Relaxed surfaces of Sc4Sb3Te (Cmmm)

Miller indices refer to the conventional cell with roughly a = 8.3 Å, b = 11.8 Å, c = 4.2 Å. A slab's termination, or an adsorbate's site, needn't be the most stable one. Unless it was free, the lattice is the bulk crystal's, which may come from another functional.

A (010) slab with SbSc2Te beyond the crystal's formula (Sb7Sc10Te3), relaxed in r2SCAN+rVV10:
20
Lattice="4.1416 0 0 0 8.2859 0 0 0 26.6162" pbc="T T F"
Te 2.071 0 7.296
Sb 2.071 4.143 7.262
Sc 0 2.152 7.646
Sc 0 6.134 7.646
Sc 2.071 4.143 10.313
Sc 2.071 0 10.385
Sb 0 2.071 10.424
Sb 0 6.215 10.424
Sb 2.071 0 13.308
Sc 0 2.015 13.308
Te 2.071 4.143 13.308
Sc 0 6.271 13.308
Sc 2.071 0 16.231
Sb 0 2.071 16.192
Sb 0 6.215 16.192
Sc 2.071 4.143 16.303
Sc 0 2.152 18.97
Sc 0 6.134 18.97
Te 2.071 0 19.32
Sb 2.071 4.143 19.354

A (010) slab with Te2 beyond the crystal's formula (Sb12Sc16Te6), relaxed in r2SCAN+rVV10:
34
Lattice="4.1416 0 0 0 16.5717 0 0 0 26.6162" pbc="T T F"
Sb 2.071 12.429 7.342
Te 2.071 8.401 7.396
Te 2.071 16.457 7.396
Sc 0 10.372 7.642
Sc 0 14.486 7.642
Sc 2.071 0.073 10.246
Sc 2.071 8.213 10.246
Sb 0 2.139 10.269
Sb 0 6.147 10.269
Sc 2.071 12.429 10.268
Sc 2.071 4.143 10.503
Sb 0 10.347 10.495
Sb 0 14.51 10.495
Sc 0 1.991 13.214
Sc 0 6.295 13.214
Sb 2.071 0 13.308
Sb 2.071 8.286 13.308
Te 2.071 12.429 13.253
Te 2.071 4.143 13.363
Sc 0 10.277 13.402
Sc 0 14.581 13.402
Sb 0 2.062 16.121
Sb 0 6.224 16.121
Sc 2.071 12.429 16.113
Sc 2.071 4.143 16.348
Sb 0 10.425 16.347
Sb 0 14.433 16.347
Sc 2.071 8.359 16.37
Sc 2.071 16.499 16.37
Sc 0 2.086 18.975
Sc 0 6.2 18.975
Te 2.071 0.115 19.22
Te 2.071 8.171 19.22
Sb 2.071 4.143 19.274
